Relaxed surfaces of IrPtCu2Be4 (I4/mmm)

Miller indices refer to the conventional cell with roughly a = 5.4 Å, c = 5.6 Å. A slab's termination, or an adsorbate's site, needn't be the most stable one. Unless it was free, the lattice is the bulk crystal's, which may come from another functional.

A (110) slab (12 Be, 6 Cu, 3 Ir and 3 Pt atoms), relaxed in r2SCAN with the first 8 atoms held:
24
Lattice="4.7637 0 0 -1.5534 4.5033 0 0 0 24.0174" pbc="T T F"
Ir 0 0 11.039
Be 2.382 0 11.039
Be -0.777 2.252 11.039
Pt 1.605 2.252 11.039
Be 0.803 1.126 12.978
Cu 3.184 1.126 12.978
Cu 0.026 3.377 12.978
Be 2.408 3.377 12.978
Be 2.382 0 7.03
Be -0.777 2.252 7.03
Pt 0 0 7.227
Ir 1.605 2.252 7.313
Be 0.794 1.114 9.093
Cu 3.193 1.119 9.112
Cu 0.017 3.384 9.112
Be 2.416 3.389 9.093
Ir 1.605 2.252 14.845
Pt 0 0 14.876
Be 2.382 0 15.062
Be -0.777 2.252 15.062
Be 0.815 1.144 16.779
Be 2.395 3.36 16.779
Cu 3.181 1.128 16.897
Cu 0.029 3.375 16.897

A (101) slab (12 Be, 6 Cu, 3 Ir and 3 Pt atoms), relaxed in r2SCAN with the first 8 atoms held:
24
Lattice="4.7637 0 0 1.6051 4.4851 0 0 0 24.0567" pbc="T T F"
Pt 1.553 1.094 11.055
Be 3.935 1.094 11.055
Be 2.356 3.337 11.055
Cu 4.738 3.337 11.055
Cu 3.133 2.206 13.002
Be 5.515 2.206 13.002
Be 3.935 4.449 13.002
Ir 6.317 4.449 13.002
Cu 1.643 1.157 7.206
Be 4.042 1.168 7.154
Be 2.462 3.412 7.154
Pt 4.857 3.42 7.201
Cu 0.047 0.033 9.108
Be 5.561 2.288 9.071
Be 4.028 4.464 9.071
Ir 3.176 2.237 9.155
Cu 1.448 1.02 14.948
Pt 4.713 3.319 14.938
Be 3.862 1.077 14.961
Be 2.316 3.273 14.961
Ir 2.991 2.107 16.776
Cu 6.2 4.367 16.886
Be 5.386 2.082 16.979
Be 3.775 4.37 16.979

A (100) slab (16 Be, 8 Cu, 4 Ir and 4 Pt atoms), relaxed in r2SCAN:
32
Lattice="5.4857 0 0 0 5.5304 0 0 0 25.2913" pbc="T T F"
Be 1.443 1.441 7.477
Be 4.043 1.441 7.477
Cu 0 5.491 8.427
Cu 0 2.821 8.471
Pt 2.743 5.444 8.488
Ir 2.743 2.793 8.639
Be 1.363 1.327 9.814
Be 4.123 1.327 9.814
Be 1.286 4.188 9.904
Be 4.199 4.188 9.904
Ir 0 0.023 11.293
Pt 0 2.745 11.263
Cu 2.743 2.763 11.277
Cu 2.743 5.503 11.274
Be 1.346 4.139 12.628
Be 4.14 4.139 12.628
Be 1.397 1.374 12.663
Be 4.088 1.374 12.663
Cu 0 2.738 14.018
Ir 2.743 2.788 13.998
Cu 0 5.528 14.014
Pt 2.743 5.511 14.029
Be 1.457 1.423 15.387
Be 4.029 1.423 15.387
Be 1.38 4.092 15.477
Be 4.106 4.092 15.477
Ir 0 0.027 16.652
Cu 2.743 0.056 16.82
Pt 0 2.679 16.803
Cu 2.743 2.726 16.864
Be 1.3 4.206 17.814
Be 4.185 4.206 17.814

A (001) slab (16 Be, 8 Cu, 4 Ir and 4 Pt atoms), relaxed in r2SCAN:
32
Lattice="5.4857 0 0 0 5.4857 0 0 0 25.3808" pbc="T T F"
Be 1.405 1.432 7.43
Be 1.405 4.053 7.43
Pt 0.015 0 8.424
Cu 2.867 0 8.431
Cu 5.329 2.743 8.448
Ir 2.734 2.743 8.577
Be 1.353 1.34 9.792
Be 1.353 4.146 9.792
Be 4.128 1.34 9.916
Be 4.128 4.145 9.916
Ir 0.019 0 11.291
Cu 2.715 0 11.293
Cu 0.01 2.743 11.286
Pt 2.723 2.743 11.323
Be 4.108 1.365 12.648
Be 4.108 4.12 12.648
Be 1.365 1.378 12.733
Be 1.365 4.108 12.733
Cu 2.753 0 14.095
Pt 5.466 0 14.058
Ir 2.762 2.743 14.09
Cu 5.458 2.743 14.088
Be 1.385 1.403 15.465
Be 1.385 4.083 15.465
Be 4.096 1.403 15.589
Be 4.096 4.083 15.589
Ir 5.477 0 16.804
Cu 2.586 0 16.933
Cu 0.124 2.743 16.95
Pt 2.758 2.743 16.957
Be 4.147 1.311 17.951
Be 4.147 4.175 17.951
